Relaxed crystal structures

CuZn2ScS4 (R3m), relaxed in r2SCAN:
{"group": "R3m", "cell": {"a": 3.771, "c": 37.544}, "sites": [["Sc", "3a", 0, 0, 0], ["S", "3a", 0, 0, 0.3712], ["Zn", "3a", 0, 0, 0.4317], ["S", "3a", 0, 0, 0.1252], ["Cu", "3a", 0, 0, 0.8219], ["S", "3a", 0, 0, 0.8806], ["Zn", "3a", 0, 0, 0.5672], ["S", "3a", 0, 0, 0.6306]]}

CuZn2ScS4 (P3m1), relaxed in r2SCAN:
{"group": "P3m1", "cell": {"a": 3.77, "c": 12.247}, "sites": [["Sc", "1a", 0, 0, 0], ["S", "1b", "1/3", "2/3", 0.1113], ["Zn", "1b", "1/3", "2/3", 0.3042], ["S", "1c", "2/3", "1/3", 0.3661], ["Zn", "1c", "2/3", "1/3", 0.5597], ["S", "1b", "1/3", "2/3", 0.6228], ["Cu", "1b", "1/3", "2/3", 0.8073], ["S", "1c", "2/3", "1/3", 0.8776]]}

Cu2ZnSc2S5 (R3m), relaxed in r2SCAN:
{"group": "R3m", "cell": {"a": 3.749, "c": 45.345}, "sites": [["Sc", "3a", 0, 0, 0], ["S", "3a", 0, 0, 0.6965], ["Cu", "3a", 0, 0, 0.7462], ["S", "3a", 0, 0, 0.4314], ["Sc", "3a", 0, 0, 0.1318], ["S", "3a", 0, 0, 0.8284], ["Zn", "3a", 0, 0, 0.8812], ["S", "3a", 0, 0, 0.5642], ["Cu", "3a", 0, 0, 0.6143], ["S", "3a", 0, 0, 0.2996]]}

Cu3ZnScS4 (R3m), relaxed in r2SCAN:
{"group": "R3m", "cell": {"a": 3.818, "c": 37.795}, "sites": [["Sc", "3a", 0, 0, 0], ["S", "3a", 0, 0, 0.3683], ["Zn", "3a", 0, 0, 0.4319], ["S", "3a", 0, 0, 0.7836], ["Cu", "3a", 0, 0, 0.8418], ["S", "3a", 0, 0, 0.2096], ["Cu", "3a", 0, 0, 0.5402], ["Cu", "3a", 0, 0, 0.2704], ["S", "3a", 0, 0, 0.6267]]}

Cu3ZnScS4 (P1), no spin, relaxed in r2SCAN:
{"group": "P1", "cell": {"a": 6.57, "b": 3.816, "c": 12.728, "alpha": 90.78, "beta": 99.6, "gamma": 89.91}, "sites": [["Sc", "1a", 0, 0, 0], ["Sc", "1a", 0.4984, 0.5036, -0.0008], ["S", "1a", 0.368, 0.0081, 0.1042], ["S", "1a", 0.8664, 0.5054, 0.1054], ["Zn", "1a", 0.4295, 0.0179, 0.2948], ["Zn", "1a", 0.9307, 0.5145, 0.2988], ["S", "1a", 0.7809, 0.0161, 0.3535], ["S", "1a", 0.2836, 0.5211, 0.3519], ["Cu", "1a", 0.7802, -0.0169, 0.5274], ["Cu", "1a", 0.3775, 0.6247, 0.5248], ["S", "1a", 0.207, -0.0097, 0.6265], ["S", "1a", 0.7024, 0.4909, 0.6199], ["Cu", "1a", 0.5557, 0.0063, 0.6854], ["Cu", "1a", 0.0371, 0.4882, 0.5992], ["Cu", "1a", 0.2568, -0.0117, 0.8075], ["Cu", "1a", 0.777, 0.5093, 0.8029], ["S", "1a", 0.6281, -0.001, 0.8789], ["S", "1a", 0.126, 0.4938, 0.8781]]}

Cu5Zn2Sc2S8 (Pm), relaxed in r2SCAN:
{"group": "Pm", "cell": {"a": 6.555, "b": 3.745, "c": 12.578, "beta": 99.75}, "sites": [["Sc", "1a", 0, 0, 0], ["Sc", "1b", 0.4993, 0.5, 0.0002], ["S", "1a", 0.3676, 0, 0.1096], ["S", "1b", 0.867, 0.5, 0.1079], ["Zn", "1a", 0.4301, 0, 0.3039], ["Zn", "1b", 0.929, 0.5, 0.3001], ["S", "1a", 0.7822, 0, 0.3606], ["S", "1b", 0.2795, 0.5, 0.3633], ["Cu", "1a", 0.8733, 0, 0.5432], ["Cu", "1b", 0.2826, 0.5, 0.5446], ["S", "1a", 0.2022, 0, 0.6276], ["S", "1b", 0.7229, 0.5, 0.6221], ["Cu", "1a", 0.5322, 0, 0.5997], ["Cu", "1a", 0.2686, 0, 0.8095], ["Cu", "1b", 0.7746, 0.5, 0.8045], ["S", "1a", 0.626, 0, 0.8764], ["S", "1b", 0.1263, 0.5, 0.8775]]}

Cu3Zn2S4 (Pm), no spin, relaxed in r2SCAN:
{"group": "Pm", "cell": {"a": 6.679, "b": 3.758, "c": 12.89, "beta": 100.39}, "sites": [["S", "1a", 0.007, 0, 0], ["S", "1b", 0.487, 0.5, -0.0024], ["Zn", "1a", 0.0635, 0, 0.1864], ["Zn", "1b", 0.56, 0.5, 0.1841], ["S", "1a", 0.7523, 0, 0.245], ["S", "1b", 0.2527, 0.5, 0.2449], ["Zn", "1a", 0.8177, 0, 0.4325], ["Zn", "1b", 0.3196, 0.5, 0.4304], ["S", "1a", 0.5081, 0, 0.4913], ["S", "1b", 1.0108, 0.5, 0.4909], ["Cu", "1a", 0.5422, 0, 0.6702], ["Cu", "1b", 0.1314, 0.5, 0.6665], ["Cu", "1a", 0.9178, 0, 0.7173], ["S", "1a", 0.2641, 0, 0.7466], ["S", "1b", 0.7466, 0.5, 0.7445], ["Cu", "1a", 0.2866, 0, 0.9245], ["Cu", "1b", 0.8718, 0.5, 0.9193], ["Cu", "1a", 0.6611, 0, 0.9732]]}

Cu3Zn2S4 (Pm), relaxed in r2SCAN:
{"group": "Pm", "cell": {"a": 6.678, "b": 3.758, "c": 12.891, "beta": 100.4}, "sites": [["S", "1a", 0.007, 0, 0], ["S", "1b", 0.4871, 0.5, -0.0023], ["Zn", "1a", 0.0635, 0, 0.1864], ["Zn", "1b", 0.5601, 0.5, 0.1841], ["S", "1a", 0.7524, 0, 0.245], ["S", "1b", 0.2527, 0.5, 0.2449], ["Zn", "1a", 0.8178, 0, 0.4325], ["Zn", "1b", 0.3196, 0.5, 0.4304], ["S", "1a", 0.5082, 0, 0.4913], ["S", "1b", 0.0109, 0.5, 0.4909], ["Cu", "1a", 0.542, 0, 0.6702], ["Cu", "1b", 0.1314, 0.5, 0.6665], ["Cu", "1a", 0.9176, 0, 0.7173], ["S", "1a", 0.2641, 0, 0.7466], ["S", "1b", 0.7466, 0.5, 0.7444], ["Cu", "1a", 0.2866, 0, 0.9245], ["Cu", "1b", 0.8718, 0.5, 0.9193], ["Cu", "1a", 0.6611, 0, 0.9732]]}

Cu3Zn2S4 (Pm), relaxed in PBEsol:
{"group": "Pm", "cell": {"a": 6.599, "b": 3.709, "c": 12.661, "beta": 89.91}, "sites": [["S", "1a", 0.985, 0, 0], ["S", "1b", 0.5087, 0.5, 0.0017], ["Zn", "1a", -0.0108, 0, 0.1848], ["Zn", "1b", 0.4968, 0.5, 0.187], ["S", "1a", 0.3218, 0, 0.2437], ["S", "1b", 0.8238, 0.5, 0.2495], ["Zn", "1a", 0.3272, 0, 0.428], ["Zn", "1b", 0.8281, 0.5, 0.4357], ["S", "1a", 0.0007, 0, 0.4941], ["S", "1b", 0.4948, 0.5, 0.4926], ["Cu", "1a", 0.0239, 0, 0.6707], ["Cu", "1b", 0.4359, 0.5, 0.6661], ["Cu", "1a", 0.6658, 0, 0.7319], ["S", "1a", 0.3279, 0, 0.7497], ["S", "1b", 0.8521, 0.5, 0.7457], ["Cu", "1b", 0.8104, 0.5, 0.9207], ["Cu", "1a", 0.4015, 0, 0.9216], ["Cu", "1b", 0.1697, 0.5, 0.9728]]}

Cu2Zn2S3 (Cm), relaxed in r2SCAN:
{"group": "Cm", "cell": {"a": 6.682, "b": 3.869, "c": 10.156, "beta": 95.43}, "sites": [["S", "2a", 0, 0, 0], ["Zn", "2a", -0.027, 0, 0.2321], ["S", "2a", 0.3186, 0, 0.3072], ["Zn", "2a", 0.3486, 0, 0.5401], ["S", "2a", 0.6936, 0, 0.6116], ["Cu", "2a", 0.7994, 0, 0.8178], ["Cu", "2a", 0.3301, 0, 0.9815]]}

Cu2Zn8S9 (P3m1), relaxed in r2SCAN:
{"group": "P3m1", "cell": {"a": 3.831, "c": 28.396}, "sites": [["S", "1a", 0, 0, 0], ["Zn", "1a", 0, 0, 0.0836], ["S", "1b", "1/3", "2/3", 0.1109], ["Zn", "1b", "1/3", "2/3", 0.1937], ["S", "1c", "2/3", "1/3", 0.2201], ["Zn", "1c", "2/3", "1/3", 0.3028], ["S", "1a", 0, 0, 0.3293], ["Zn", "1a", 0, 0, 0.412], ["S", "1b", "1/3", "2/3", 0.4385], ["Zn", "1b", "1/3", "2/3", 0.5211], ["S", "1c", "2/3", "1/3", 0.5476], ["Zn", "1c", "2/3", "1/3", 0.6303], ["S", "1a", 0, 0, 0.6568], ["Zn", "1a", 0, 0, 0.7395], ["S", "1b", "1/3", "2/3", 0.766], ["Zn", "1b", "1/3", "2/3", 0.8487], ["S", "1c", "2/3", "1/3", 0.8752], ["Cu", "1c", "2/3", "1/3", 0.9519], ["Cu", "1b", "1/3", "2/3", 0.9924]]}

Cu4Zn2Sc2S7 (R3m), relaxed in PBEsol:
{"group": "R3m", "cell": {"a": 3.735, "c": 64.023}, "sites": [["Sc", "3a", 0, 0, 0], ["S", "3a", 0, 0, 0.6878], ["Zn", "3a", 0, 0, 0.7243], ["S", "3a", 0, 0, 0.403], ["Zn", "3a", 0, 0, 0.4396], ["S", "3a", 0, 0, 0.7853], ["Cu", "3a", 0, 0, 0.8203], ["S", "3a", 0, 0, 0.4996], ["Sc", "3a", 0, 0, 0.1893], ["S", "3a", 0, 0, 0.8791], ["Cu", "3a", 0, 0, 0.5592], ["S", "3a", 0, 0, 0.5949], ["Cu", "3a", 0, 0, 0.2581], ["Cu", "3a", 0, 0, 0.6308], ["S", "3a", 0, 0, 0.3099]]}

Lu2Cu5Zn2S8 (Pm), relaxed in PBEsol:
{"group": "Pm", "cell": {"a": 6.587, "b": 3.764, "c": 12.506, "beta": 99.98}, "sites": [["Lu", "1a", 0, 0, 0], ["Lu", "1b", 0.4994, 0.5, 0.0005], ["S", "1a", 0.37, 0, 0.1168], ["S", "1b", 0.8698, 0.5, 0.1151], ["Zn", "1a", 0.4334, 0, 0.3115], ["Zn", "1b", 0.9325, 0.5, 0.3078], ["S", "1a", 0.7852, 0, 0.3659], ["S", "1b", 0.2826, 0.5, 0.3687], ["Cu", "1a", 0.8745, 0, 0.5485], ["Cu", "1b", 0.2906, 0.5, 0.5506], ["S", "1a", 0.2035, 0, 0.6286], ["S", "1b", 0.7215, 0.5, 0.6232], ["Cu", "1a", 0.5331, 0, 0.5989], ["Cu", "1a", 0.2701, 0, 0.8113], ["Cu", "1b", 0.7735, 0.5, 0.8067], ["S", "1a", 0.6242, 0, 0.8703], ["S", "1b", 0.1241, 0.5, 0.8708]]}

Cu4Zn2Sc2S7 (P3m1), relaxed in r2SCAN:
{"group": "P3m1", "cell": {"a": 3.768, "c": 21.606}, "sites": [["Sc", "1a", 0, 0, 0], ["S", "1b", "1/3", "2/3", 0.063], ["Zn", "1b", "1/3", "2/3", 0.1722], ["S", "1c", "2/3", "1/3", 0.2075], ["Zn", "1c", "2/3", "1/3", 0.3169], ["S", "1a", 0, 0, 0.3526], ["Cu", "1a", 0, 0, 0.4567], ["S", "1b", "1/3", "2/3", 0.497], ["Sc", "1c", "2/3", "1/3", 0.5657], ["S", "1a", 0, 0, 0.6344], ["Cu", "1b", "1/3", "2/3", 0.677], ["S", "1b", "1/3", "2/3", 0.7827], ["Cu", "1c", "2/3", "1/3", 0.7773], ["Cu", "1b", "1/3", "2/3", 0.8893], ["S", "1c", "2/3", "1/3", 0.9302]]}

Cu4Zn4Sc2S9 (P3m1), relaxed in r2SCAN:
{"group": "P3m1", "cell": {"a": 3.797, "c": 27.968}, "sites": [["Sc", "1a", 0, 0, 0], ["S", "1b", "1/3", "2/3", 0.048], ["Zn", "1b", "1/3", "2/3", 0.1328], ["S", "1c", "2/3", "1/3", 0.159], ["Zn", "1c", "2/3", "1/3", 0.244], ["S", "1a", 0, 0, 0.2705], ["Zn", "1a", 0, 0, 0.3555], ["S", "1b", "1/3", "2/3", 0.3819], ["Zn", "1b", "1/3", "2/3", 0.4671], ["S", "1a", 0, 0, 0.4939], ["Cu", "1a", 0, 0, 0.5748], ["S", "1b", "1/3", "2/3", 0.6051], ["Sc", "1c", "2/3", "1/3", 0.6587], ["S", "1a", 0, 0, 0.7068], ["Cu", "1a", 0, 0, 0.7846], ["Cu", "1c", "2/3", "1/3", 0.8276], ["S", "1b", "1/3", "2/3", 0.8327], ["Cu", "1b", "1/3", "2/3", 0.9148], ["S", "1c", "2/3", "1/3", 0.9461]]}
